Relaxed surfaces of LiMn2Al8 (Pbam)

Miller indices refer to the conventional cell with roughly a = 12.3 Å, b = 14.1 Å, c = 4.0 Å. A slab's termination, or an adsorbate's site, needn't be the most stable one. Unless it was free, the lattice is the bulk crystal's, which may come from another functional.

A (331) slab (160 Al, 20 Li and 40 Mn atoms, net moment 103 μB), relaxed in r2SCAN with the first 72 atoms held:
220
Lattice="17.1364 0 0 8.0104 17.1076 0 0 0 26.5217" pbc="T T F"
Al 11.975 0.6 11.128
Mn 3.241 0.929 11.139
Al 13.304 3.491 11.145
Al 18.851 9.147 11.14
Mn 21.373 9.709 11.102
Al 0.736 0.318 11.165
Al 20.191 12.032 11.165
Al 8.302 7.974 11.41
Mn 10.448 9.321 11.419
Mn 9.453 0.849 11.633
Al 15.535 5.465 11.608
Al 15.359 16.425 11.563
Al 22.592 13.939 11.773
Al 18.146 6.564 11.976
Al 8.117 14.832 12.077
Al 3.67 7.457 12.28
Mn 8.799 3.44 12.42
Al 10.727 15.931 12.446
Al 10.903 4.971 12.491
Mn 15.815 12.074 12.634
Al 17.96 13.421 12.643
Al 4.948 0.798 12.909
Mn 15.011 3.359 12.914
Al 6.277 3.688 12.926
Al 17.516 3.97 12.888
Al 6.071 9.363 12.888
Al 7.412 12.249 12.914
Mn 22.026 11.687 12.951
Al 8.243 5.681 13.112
Li 13.261 6.979 13.11
Al 13.509 1.338 13.213
Al 14.647 9.897 13.204
Al 13.309 12.358 13.177
Li 20.235 15.479 13.202
Al 7.791 1.432 13.261
Al 16.359 1.432 13.261
Al 2.073 1.525 13.309
Li 3.357 4.492 13.32
Al 10.283 7.614 13.345
Al 11.796 9.986 13.261
Al 20.364 9.986 13.261
Al 8.946 10.074 13.318
Li 10.332 12.993 13.412
Al 15.35 14.29 13.41
Al 10.634 2.066 13.613
Al 16.181 7.722 13.608
Mn 18.702 8.284 13.571
Al 17.521 10.608 13.634
Al 23.212 16.001 13.634
Al 17.315 16.283 13.596
Mn 8.582 16.612 13.607
Al 5.632 6.55 13.879
Mn 7.778 7.897 13.887
Al 12.689 15 14.031
Al 12.865 4.04 14.076
Mn 14.793 16.532 14.101
Al 19.922 12.514 14.242
Al 15.476 5.14 14.445
Al 22.583 13.407 14.546
Al 18.136 6.033 14.749
Mn 6.129 2.015 14.889
Al 8.057 14.507 14.914
Al 8.233 3.546 14.959
Mn 13.145 10.65 15.103
Al 15.29 11.997 15.111
Mn 12.341 1.935 15.383
Al 3.607 2.264 15.394
Al 14.846 2.546 15.357
Al 20.538 7.939 15.356
Mn 19.356 10.263 15.42
Al 21.878 10.825 15.382
Al 10.288 16.481 15.377
Mn 14.282 6.355 7.138
Al 5.537 0.352 7.314
Mn 21.124 14.896 7.407
Al 7.973 1.838 7.695
Mn 3.043 6.242 7.737
Al 16.226 7.915 7.693
Mn 10.227 14.59 7.841
Al 11.806 6.563 7.915
Al 12.8 15.085 7.944
Al 23.135 16.427 7.918
Al 5.624 6.655 8.121
Al 13.654 8.581 8.102
Al 9.944 3.738 8.177
Al 4.489 4.241 8.218
Al 13.431 4.247 8.182
Al 18.644 15.173 8.195
Al 15.57 10.504 8.297
Al 8.933 12.455 8.292
Al 11.677 12.529 8.252
Al 17.018 12.795 8.306
Al 12.57 0.033 8.41
Al 18.856 4.088 8.361
Al 7.227 4.336 8.421
Li 8.743 6.8 8.386
Li 18.393 9.878 8.427
Mn 6.74 11.233 8.369
Al 20.153 12.745 8.394
Al 14.335 12.927 8.482
Li 17.413 1.146 8.56
Li 15.627 15.691 8.648
Al 3.397 1.77 8.694
Al 14.538 1.847 8.718
Mn 5.817 2.295 8.683
Al 21.391 10.49 8.703
Al 15.961 5.345 8.796
Al 11.169 9.387 8.765
Al 22.893 13.804 8.888
Al 9.978 0.766 9.031
Mn 13.164 10.763 8.989
Mn 12.098 2.362 9.067
Al 18.177 7.006 9.249
Al 8.674 9.641 9.167
Al 8.132 15.39 9.248
Al 20.769 7.964 9.489
Al 10.84 16.28 9.558
Al 6.24 8.791 9.666
Mn 11.503 4.86 9.762
Al 5.383 0.246 10.046
Al 13.617 6.421 9.999
Mn 18.483 13.484 10.098
Al 20.62 14.94 10.165
Mn 17.684 4.791 10.412
Al 3.089 5.393 10.426
Mn 7.599 13.155 10.362
Al 10.149 13.786 10.435
Al 7.59 2.247 10.48
Al 8.927 5.071 10.494
Al 10.934 7.086 10.609
Al 16.143 2.789 10.696
Al 5.923 11.421 10.749
Al 15.978 13.751 10.732
Al 1.873 2.848 10.82
Al 10.484 2.873 10.806
Al 4.701 2.993 10.845
Li 15.897 8.52 10.755
Al 17.343 11.337 10.774
Al 14.54 11.362 10.805
Al 12.959 9.022 10.856
Al 11.784 11.567 10.92
Al 18.018 15.714 10.917
Li 22.883 16.916 10.95
Li 5.954 5.944 11.058
Al 9.114 11.385 11.051
Li 13.031 14.562 11.07
Li 10.562 5.41 15.452
Al 14.479 8.586 15.471
Li 17.638 14.028 15.464
Li 17.846 3.055 15.572
Al 5.574 4.258 15.604
Al 11.808 8.405 15.601
Al 13.709 0.016 15.702
Al 6.249 8.635 15.747
Al 9.052 8.609 15.717
Al 10.633 10.949 15.666
Al 18.892 16.979 15.677
Al 13.109 17.098 15.716
Al 16.576 0.074 15.826
Al 7.614 6.22 15.79
Al 17.669 8.55 15.772
Li 7.695 11.451 15.766
Al 12.658 12.885 15.913
Al 7.992 0.617 16.042
Al 14.665 14.9 16.028
Al 13.443 6.185 16.087
Al 20.503 14.579 16.096
Mn 23.045 15.18 16.109
Mn 15.994 6.816 16.16
Al 2.973 5.031 16.357
Mn 5.11 6.487 16.424
Al 10.199 2.618 16.476
Al 9.976 13.55 16.523
Mn 12.089 15.112 16.76
Al 17.352 11.181 16.856
Al 12.753 3.691 16.964
Al 19.96 12.008 17.032
Al 15.46 4.581 17.273
Al 22.552 12.965 17.273
Al 14.919 10.33 17.354
Mn 3.484 0.502 17.455
Al 5.604 2.097 17.49
Mn 10.429 9.208 17.532
Al 17.836 6.167 17.634
Al 7.631 14.626 17.726
Mn 9.765 0.569 17.839
Al 1.044 1.017 17.804
Al 12.185 1.094 17.827
Al 19.338 9.481 17.819
Al 12.423 10.585 17.757
Li 7.965 4.281 17.874
Li 15.305 1.718 17.961
Al 9.257 7.045 18.039
Al 3.012 2.831 18.112
Al 3.439 7.226 18.127
Li 5.2 10.093 18.094
Li 14.849 13.172 18.136
Al 16.366 15.635 18.101
Al 6.574 7.177 18.215
Al 14.66 7.517 18.23
Mn 16.852 8.738 18.152
Al 8.022 9.467 18.224
Al 21.873 15.883 18.161
Al 4.949 4.799 18.326
Al 11.916 7.442 18.27
Al 10.162 15.724 18.34
Al 19.104 15.73 18.304
Al 13.648 16.233 18.345
Al 9.939 11.39 18.42
Al 17.968 13.316 18.401
Al 17.594 3.545 18.604
Al 10.793 4.887 18.578
Al 11.786 13.408 18.606
Mn 13.366 5.382 18.681
Al 7.609 1.026 18.827
Al 7.367 12.057 18.829
Mn 20.549 13.73 18.785
Mn 2.468 5.076 19.115
Al 10.045 2.512 19.207
Mn 9.31 13.616 19.384

A (131) slab (128 Al, 16 Li and 32 Mn atoms, net moment 84.3 μB), relaxed in r2SCAN:
176
Lattice="13.1012 0 0 3.4925 18.5644 0 0 0 26.1476" pbc="T T F"
Mn 10.144 9.079 7.379
Li 13.694 6.476 7.512
Al 7.591 9.437 7.534
Mn 10.243 2.607 7.56
Al 3.583 5.637 7.649
Al 5.894 7.063 7.55
Al 11.879 4.488 7.662
Al 5.958 1.199 7.845
Al 8.489 6.994 7.78
Li 6.544 4.118 7.942
Mn 6.456 11.706 7.903
Mn 8.963 17.244 7.879
Al 12.622 8.961 8.024
Al 1.426 4.008 8.115
Al 12.681 1.943 8.247
Al 3.917 2.962 8.24
Al 14.462 14.473 8.21
Al 9.021 11.488 8.277
Al 10.467 0.291 8.409
Al 1.996 8.595 8.424
Al 5.079 9.674 8.406
Al 15.648 16.74 8.371
Al 3.545 0.198 8.474
Al 11.063 6.876 8.735
Al 9.494 4.566 8.941
Al 11.498 11.133 8.945
Al 6.952 16.026 8.939
Mn 1.864 1.784 9.099
Al 8.185 2.107 9.084
Mn 4.144 7.602 9.164
Mn 13.27 16.6 9.189
Al 10.919 17.979 9.314
Al 15.209 12.341 9.447
Al 4.522 18.02 9.422
Al 9.732 15.384 9.486
Al 7.287 13.323 9.594
Al 12.129 14.284 9.581
Li 4.132 14.624 9.612
Al 9.396 9.034 9.901
Mn 13.689 10.334 9.921
Al 2.173 6.167 10.001
Al 4.833 11.893 10.041
Al 4.762 5.158 10.052
Mn 8.958 6.537 10.235
Al 6.727 7.692 10.164
Al 10.777 2.402 10.297
Al 7.298 10.597 10.288
Al 2.942 9.879 10.438
Al 13.269 7.871 10.532
Li 10.054 12.962 10.542
Mn 9.227 0.347 10.611
Al 2.514 3.517 10.627
Li 12.679 4.792 10.66
Al 8.499 17.575 10.666
Li 5.491 2.21 10.816
Al 7.302 4.69 10.779
Al 14.481 14.81 10.93
Al 13.348 1.843 11.012
Mn 5.208 9.491 11.004
Al 15.046 18.013 10.986
Mn 7.829 15.083 11.136
Al 2.842 0.781 11.195
Al 13.02 12.311 11.18
Al 11.524 9.988 11.465
Al 5.975 16.585 11.524
Al 12.432 16.632 11.511
Al 10.761 7.304 11.606
Al 4.163 7.388 11.572
Al 9.906 4.678 11.759
Al 8.451 2.316 11.889
Al 5.655 13.855 11.963
Mn 4.217 18.128 11.978
Mn 3.246 5.228 12.172
Al 10.558 18.479 12.19
Al 8.164 12.791 12.313
Mn 12.235 14.323 12.291
Al 9.869 15.566 12.426
Al 14.123 10.08 12.476
Al 3.409 15.772 12.453
Al 8.176 6.7 12.64
Al 5.917 11.152 12.607
Li 2.926 12.667 12.577
Mn 12.545 8.175 12.919
Li 8.799 9.752 12.863
Al 1.116 4.015 13.026
Al 1.653 7.094 13.011
Al 10.724 12.26 13.009
Al 9.657 0.166 13.139
Al 3.645 2.815 13.051
Al 5.627 5.331 13.136
Al 6.164 8.411 13.122
Al 3.635 9.611 13.096
Mn 7.837 4.251 13.229
Li 11.583 2.674 13.285
Al 1.363 1.274 13.54
Al 12.206 5.726 13.508
Li 7.847 18.323 13.57
Al 6.258 2.346 13.672
Al 7.364 15.218 13.694
Al 14.005 15.424 13.721
Al 15.71 18.199 13.835
Mn 11.639 16.667 13.857
Mn 4.035 7.198 13.976
Al 13.316 12.512 13.958
Mn 6.556 12.862 14.17
Al 5.118 17.135 14.184
Al 11.93 10.11 14.259
Al 10.475 7.748 14.389
Al 9.621 5.122 14.542
Al 3.117 5.038 14.576
Al 4.798 14.405 14.623
Al 11.442 14.358 14.637
Al 8.858 2.438 14.682
Al 7.362 0.115 14.967
Al 4.438 11.645 14.953
Mn 16.045 15.907 15.012
Mn 2.072 2.935 15.144
Al 7.034 10.583 15.136
Al 8.828 12.977 15.162
Al 9.393 16.181 15.217
Li 14.891 10.216 15.332
Al 13.079 7.736 15.369
Li 7.702 7.634 15.488
Al 4.766 8.909 15.521
Mn 11.155 12.079 15.537
Al 15.375 13.415 15.482
Al 7.112 4.555 15.616
Li 13.82 18.029 15.605
Al 4.339 2.547 15.71
Al 13.083 1.829 15.86
Mn 11.423 5.889 15.913
Al 9.605 10.024 15.851
Al 13.654 4.734 15.984
Al 2.448 0.533 16.106
Al 5.107 6.259 16.147
Al 2.518 7.268 16.095
Mn 6.692 2.092 16.227
Al 10.985 3.392 16.246
Li 6.641 16.366 16.536
Al 11.745 16.707 16.567
Al 3.485 17.667 16.553
Al 5.172 0.085 16.701
Al 6.251 12.97 16.726
Al 14.142 15.606 16.662
Al 12.955 13.012 16.834
Mn 3.136 4.824 16.984
Mn 5.416 10.642 17.048
Mn 10.604 14.391 16.959
Al 12.196 10.319 17.064
Al 8.883 1.292 17.203
Al 10.888 7.86 17.207
Al 3.821 14.964 17.208
Al 9.318 5.55 17.413
Al 2.201 2.752 17.742
Al 5.285 3.831 17.724
Al 9.915 12.135 17.739
Al 3.735 12.228 17.674
Al 8.226 14.251 17.776
Al 11.36 0.938 17.871
Al 3.363 9.464 17.907
Al 7.7 10.483 17.901
Al 9.412 16.518 17.938
Al 5.855 8.418 18.032
Al 7.759 3.465 18.124
Mn 0.824 0.72 18.245
Li 13.837 8.308 18.206
Al 14.424 11.227 18.303
Mn 14.911 13.747 18.269
Al 11.892 5.432 18.367
Al 3.697 6.789 18.499
Al 8.502 7.938 18.486
Al 12.791 2.989 18.613
Al 1.386 5.362 18.597
Li 6.688 5.95 18.636
Mn 10.138 9.818 18.588
Mn 10.237 3.347 18.769

A (141) slab (160 Al, 20 Li and 40 Mn atoms, net moment 104.1 μB), relaxed in r2SCAN with the first 72 atoms held:
220
Lattice="13.1012 0 0 4.6567 21.0218 0 0 0 27.4183" pbc="T T F"
Li 4.053 2.435 11.386
Al 11.128 5.148 11.446
Al 4.893 16.542 11.443
Al 12.023 19.198 11.471
Al 9.465 20.395 11.542
Mn 13.529 4.198 11.554
Al 11.941 2.139 11.681
Mn 5.369 7.99 11.754
Al 4.568 5.587 11.885
Al 11.703 8.243 11.913
Al 13.11 10.664 12.071
Mn 9.889 17.89 12.111
Al 14.615 13.044 12.23
Al 8.879 15.733 12.395
Al 15.43 15.733 12.395
Al 16.244 18.422 12.56
Mn 7.869 13.576 12.68
Al 4.648 20.802 12.72
Al 1.398 2.202 12.878
Al 8.533 4.857 12.906
Mn 7.732 2.455 13.036
Al 14.261 8.306 13.11
Mn 12.673 6.247 13.237
Al 8.293 11.072 13.249
Al 1.973 5.297 13.344
Al 5.735 12.268 13.32
Al 12.865 14.924 13.347
Li 9.048 8.009 13.404
Al 5.977 9.481 13.525
Li 3.08 10.775 13.544
Al 5.619 1.108 13.647
Mn 12.501 12.425 13.573
Al 10.27 13.463 13.629
Al 5.734 18.31 13.595
Al 5.968 3.9 13.709
Al 12.519 3.9 13.709
Al 3.727 7.728 13.665
Al 8.21 0.073 13.753
Al 6.318 6.692 13.772
Al 10.859 10.513 13.824
Al 6.324 15.359 13.79
Mn 4.092 16.397 13.845
Li 13.514 18.047 13.875
Al 10.617 19.341 13.894
Li 7.546 20.813 14.014
Al 9.964 2.504 14.074
Al 3.729 13.898 14.071
Al 10.859 16.554 14.099
Mn 12.365 1.554 14.182
Al 8.301 17.751 14.169
Al 15.433 20.516 14.308
Mn 4.205 5.346 14.382
Al 3.404 2.943 14.512
Al 10.539 5.598 14.541
Al 11.945 8.02 14.699
Mn 8.725 15.246 14.739
Al 13.451 10.4 14.858
Al 7.715 13.089 15.023
Al 14.265 13.089 15.023
Al 15.08 15.778 15.188
Mn 6.705 10.932 15.307
Al 16.585 18.158 15.347
Al 7.369 2.213 15.534
Al 4.89 20.58 15.505
Al 13.097 5.661 15.738
Mn 11.225 20.832 15.664
Mn 11.509 3.602 15.864
Al 7.129 8.427 15.877
Al 4.571 9.624 15.947
Al 0.809 2.652 15.972
Li 7.884 5.365 16.032
Al 11.701 12.28 15.975
Al 12.86 0.105 7.252
Mn 10.328 19.128 7.314
Al 0.866 2.595 7.363
Al 2.306 4.872 7.454
Mn 10.072 7.735 7.469
Al 10.435 16.361 7.745
Mn 14.929 11.664 7.756
Al 10.587 10.22 7.86
Al 3.678 7.024 7.972
Al 8.091 17.498 7.997
Al 3.472 13.591 8.085
Mn 14.837 17.672 8.121
Al 8.289 14.628 8.214
Al 15.272 20.27 8.155
Al 8.024 6.351 8.304
Al 8.143 9.123 8.314
Al 2.06 9.237 8.308
Al 3.358 2.581 8.366
Al 4.218 10.971 8.381
Li 11.123 13.265 8.418
Al 8.533 11.887 8.483
Al 6.078 13.043 8.532
Mn 1.748 0.594 8.556
Al 8.133 3.483 8.636
Li 5.366 15.966 8.57
Al 8.437 0.788 8.748
Al 10.743 5.576 8.67
Mn 14.413 6.914 8.736
Al 12.811 19.058 8.714
Li 11.064 2.218 8.812
Li 5.298 4.729 8.814
Al 12.864 16.09 8.752
Al 6.2 19.18 8.817
Al 8.725 20.871 8.848
Al 5.948 1.916 8.861
Al 13.128 4.606 9.006
Al 12.051 8.196 9.028
Al 5.615 8.261 9.198
Mn 6.473 10.618 9.175
Al 12.85 10.919 9.193
Al 14.181 13.373 9.394
Mn 11.05 20.555 9.448
Al 15.732 15.687 9.559
Al 10.096 18.359 9.726
Al 16.614 18.383 9.723
Al 12.729 0.009 9.963
Mn 9.07 16.175 10.03
Al 1.169 2.393 10.117
Al 2.573 4.861 10.172
Mn 8.899 5.085 10.306
Al 9.624 7.594 10.273
Mn 13.862 8.937 10.484
Al 15.403 11.028 10.467
Al 9.405 13.645 10.642
Al 6.894 14.856 10.687
Al 3.093 8.019 10.779
Al 14.114 17.608 10.797
Li 10.172 10.731 10.947
Al 7.139 12.098 10.929
Mn 13.635 15.111 10.926
Al 6.787 3.728 11.037
Al 7.1 6.535 11.023
Al 13.654 6.566 11.048
Al 6.878 20.971 11.022
Al 9.363 2.737 11.146
Al 7.473 9.309 11.115
Al 4.87 10.389 11.105
Li 4.254 13.499 11.117
Al 11.999 13.197 11.215
Al 11.511 16.271 11.234
Mn 5.289 19.021 11.207
Al 7.127 0.964 11.255
Al 7.554 18.089 11.255
Li 14.683 20.711 11.333
Li 1.918 8.044 15.979
Al 9.026 10.622 15.971
Al 4.8 6.847 16.16
Mn 11.304 9.797 16.214
Al 4.605 15.612 16.196
Al 2.577 5.075 16.295
Li 12.398 15.403 16.325
Al 11.723 18.436 16.315
Al 9.119 19.516 16.302
Al 11.381 1.233 16.366
Al 4.835 1.262 16.39
Al 5.148 4.073 16.373
Al 9.723 7.813 16.422
Al 5.196 12.619 16.377
Mn 16.062 13.701 16.49
Al 9.445 16.742 16.484
Li 6.434 18.036 16.452
Al 15.57 11.179 16.642
Al 9.777 14.034 16.695
Al 13.495 20.821 16.652
Al 7.197 15.113 16.82
Mn 15.824 19.884 16.923
Al 14.291 17.799 16.956
Al 2.309 0.208 17.144
Mn 3.032 2.701 17.088
Al 9.368 2.945 17.208
Al 10.818 5.43 17.336
Mn 7.746 12.563 17.362
Al 12.319 7.835 17.501
Al 6.615 10.432 17.72
Al 13.016 10.512 17.727
Al 13.961 13.142 17.879
Mn 5.532 8.282 18.005
Al 15.507 15.454 18.019
Al 16.839 17.918 18.226
Mn 10.119 18.218 18.245
Al 10.966 20.568 18.222
Al 11.885 3.171 18.419
Al 6.009 5.789 18.441
Al 10.101 9.809 18.405
Al 17.626 20.653 18.382
Li 6.64 3.004 18.589
Li 13.85 5.602 18.58
Al 3.42 6.946 18.596
Mn 10.584 0.883 18.662
Al 1.199 2.248 18.737
Al 7.856 7.936 18.653
Al 3.622 12.766 18.723
Al 3.791 4.286 18.776
Al 3.827 9.827 18.763
Li 11.174 12.918 18.866
Al 10.539 15.812 18.873
Al 8.061 16.932 18.924
Al 8.568 5.245 19.038
Mn 10.258 7.28 18.996
Al 14.453 8.618 19.018
Li 5.441 15.658 19.025
Al 12.382 17.864 19.039
Al 3.916 1.458 19.111
Al 14.555 19.577 19.121
Al 8.449 19.708 19.109
Al 8.364 14.205 19.199
Mn 14.823 11.139 19.35
Al 6.132 12.6 19.416
Al 13.129 15.238 19.353
Al 8.242 0.721 19.494
Al 6.006 18.622 19.539
Al 8.475 11.466 19.686
Mn 14.776 17.155 19.68
Mn 1.858 0.081 19.928
Al 9.549 2.91 19.924
Al 11.019 5.149 20.069
Mn 6.325 9.903 20.208
Al 5.443 7.546 20.438

A (010) slab (32 Al, 4 Li and 8 Mn atoms, net moment 21.4 μB), relaxed in r2SCAN:
44
Lattice="3.9054 0 0 0 12.5055 0 0 0 28.9004" pbc="T T F"
Al 0 4.745 7.118
Al 1.953 6.503 7.275
Li 0 2.091 8.422
Al 1.953 8.726 8.711
Al 1.953 12.068 8.666
Al 1.953 4.375 8.933
Mn 0 6.567 9.105
Mn 0 10.452 9.08
Al 0 0.028 10.535
Al 1.953 2.217 10.515
Al 1.953 6.395 10.773
Al 0 8.625 10.787
Al 1.953 10.526 10.956
Al 0 4.297 11.63
Mn 0 1.877 12.055
Mn 0 6.7 12.238
Al 1.953 0.252 12.575
Al 1.953 8.341 12.774
Al 1.953 2.924 13.34
Al 1.953 5.629 13.482
Li 0 10.561 13.54
Al 0 1.152 14.352
Al 0 7.404 14.548
Li 0 4.308 15.36
Al 1.953 11.881 15.418
Al 1.953 9.177 15.561
Al 1.953 2.088 16.127
Al 1.953 6.505 16.325
Mn 0 0.447 16.662
Mn 0 8.13 16.846
Al 0 10.55 17.271
Al 1.953 4.274 17.944
Al 1.953 0.142 18.127
Al 0 2.372 18.114
Al 0 6.28 18.365
Al 1.953 8.47 18.386
Mn 0 0.314 19.795
Mn 0 4.199 19.82
Al 1.953 10.627 19.967
Al 1.953 2.473 20.189
Al 1.953 5.815 20.234
Li 0 8.344 20.479
Al 1.953 0.251 21.625
Al 0 10.998 21.783

A (231) slab (128 Al, 16 Li and 32 Mn atoms, net moment 85 μB), relaxed in r2SCAN with the first 71 atoms held:
176
Lattice="14.7444 0 0 6.2066 17.8413 0 0 0 25.6875" pbc="T T F"
Al 10.086 3.588 10.678
Mn 2.854 7.654 10.738
Mn 8.158 1.846 10.832
Li 12.309 5.799 11.06
Al 15.185 6.822 11.138
Al 13.402 8.839 11.15
Al 16.226 9.829 11.165
Al 11.848 11.139 11.523
Al 18.499 11.944 11.521
Al 6.33 13.099 11.46
Al 8.847 14.45 11.486
Al 10.291 0.611 11.608
Al 13.702 13.263 11.57
Al 15.469 15.441 11.587
Al 10.607 8.617 11.67
Al 10.923 16.622 11.732
Al 13.71 17.537 11.67
Al 5.744 1.792 11.753
Al 7.511 3.97 11.77
Al 2.714 5.289 11.819
Al 9.365 6.095 11.817
Al 12.366 2.784 11.854
Al 14.883 4.134 11.88
Al 4.987 7.404 12.175
Al 7.811 8.394 12.19
Al 6.028 10.411 12.202
Li 8.905 11.435 12.28
Mn 13.056 15.387 12.508
Mn 3.614 9.58 12.602
Al 8.099 17.012 12.642
Al 14.669 1.439 12.684
Li 2.868 2.252 12.67
Al 11.127 13.645 12.662
Mn 6.97 6.075 12.775
Al 4.994 4.507 13.01
Al 16.944 7.694 13.045
Mn 6.871 14.827 13.025
Al 20.048 16.615 13.045
Mn 12.274 0.562 13.066
Al 14.15 10.881 13.081
Mn 12.174 9.314 13.316
Al 8.017 1.744 13.429
Li 16.277 13.136 13.421
Al 19.22 13.949 13.407
Al 17.252 16.218 13.449
Mn 15.53 5.809 13.489
Mn 6.089 0.001 13.583
Li 10.24 3.954 13.811
Al 13.116 4.977 13.889
Al 11.334 6.994 13.901
Al 14.157 7.984 13.916
Al 4.261 11.254 14.211
Al 6.778 12.605 14.237
Al 9.779 9.294 14.274
Al 16.431 10.099 14.272
Al 11.634 11.418 14.321
Al 13.4 13.597 14.338
Al 8.538 6.772 14.421
Al 11.641 15.693 14.421
Al 14.428 16.608 14.359
Al 5.442 2.126 14.521
Al 8.854 14.777 14.483
Al 9.882 17.788 14.504
Al 10.298 0.939 14.605
Al 12.814 2.29 14.631
Al 15.389 3.445 14.57
Al 7.297 4.25 14.568
Al 2.919 5.56 14.926
Al 5.742 6.549 14.941
Al 3.959 8.566 14.953
Li 6.836 9.59 15.031
Mn 4.768 0.428 7.333
Al 3.023 2.282 7.287
Mn 16.096 4.201 7.416
Mn 16.235 12.982 7.541
Al 3.856 4.803 7.599
Li 6.628 5.596 7.614
Al 5.616 2.77 7.731
Mn 10.222 3.758 7.789
Mn 5.07 9.685 7.878
Al 18.154 14.691 7.861
Al 8.516 17.566 7.906
Al 15.149 1.871 8.006
Al 12.056 5.504 8.081
Li 20.32 16.64 8.253
Al 17.272 8.689 8.371
Al 15.624 10.692 8.505
Li 14.178 7.67 8.585
Al 9.732 1.5 8.746
Al 18.32 11.962 8.661
Al 13.894 12.937 8.733
Al 8.232 14.841 8.727
Al 5.747 13.729 8.789
Al 15.665 15.099 8.788
Al 7.871 3.518 8.922
Al 4.667 7.103 8.916
Al 12.522 10.438 8.93
Al 10.922 16.286 8.89
Al 17.456 17.099 8.931
Al 6.748 0.633 9.049
Al 12.284 2.845 9.006
Al 9.508 5.831 9.007
Al 11.301 7.969 8.969
Al 16.789 6.056 9.053
Al 14.351 4.761 9.239
Al 7.992 12.234 9.274
Al 9.895 10.257 9.456
Li 10.828 13.141 9.615
Al 7.214 9.562 9.685
Al 3.921 1.075 9.841
Mn 5.681 11.447 9.791
Mn 15.113 17.279 9.766
Al 2.054 3.293 9.882
Al 13.195 15.477 9.872
Mn 9.024 7.959 10.027
Li 4.968 4.349 10.248
Mn 8.919 16.636 10.237
Al 1.168 0.628 10.331
Mn 14.337 2.436 10.26
Al 7.022 6.49 10.258
Al 4.272 9.563 10.277
Al 16.185 12.799 10.345
Mn 14.223 11.137 10.512
Al 13.085 0.25 10.663
Al 6.53 15.776 10.702
Li 18.293 14.97 10.926
Li 0.607 0.383 15.077
Mn 16.305 7.763 15.348
Al 9.038 11.738 15.436
Mn 10.939 13.538 15.39
Al 6.072 15.1 15.484
Al 18.773 17.426 15.485
Mn 4.898 4.248 15.608
Al 2.942 2.519 15.762
Mn 4.813 12.961 15.769
Mn 16.419 16.571 15.834
Al 14.904 5.853 15.86
Al 12.1 9.01 15.929
Al 18.017 14.78 15.864
Mn 10.12 7.45 16.04
Li 14.355 11.333 16.071
Al 17.213 12.163 16.239
Al 15.322 14.32 16.193
Al 12.298 17.809 16.186
Mn 13.457 3.972 16.31
Al 11.959 5.901 16.435
Li 8.311 2.283 16.456
Mn 10.478 15.884 16.55
Al 9.272 5.155 16.608
Al 11.093 3.125 16.73
Al 8.031 16.328 16.835
Al 4.68 10.705 16.914
Al 12.706 14.4 16.89
Al 16.938 9.556 16.973
Al 6.813 12.456 17.045
Al 7.836 7.42 17.107
Al 14.438 8.319 17.05
Al 9.615 9.519 17.144
Al 6.643 4.965 17.164
Al 11.242 11.764 17.151
Al 14.417 16.645 17.19
Al 10.746 0.571 17.299
Al 13.354 1.556 17.255
Al 5.331 2.481 17.331
Al 9.204 13.874 17.281
Al 3.69 0.317 17.469
Al 15.595 3.6 17.501
Al 3.454 4.858 17.549
Li 4.913 7.789 17.484
Al 16.568 6.905 17.802
Al 1.124 0.902 17.873
Al 7.016 9.861 17.996
Mn 14.092 5.898 18.292
Mn 8.888 11.611 18.301
Mn 2.988 2.534 18.487
Al 13.003 3.67 18.819
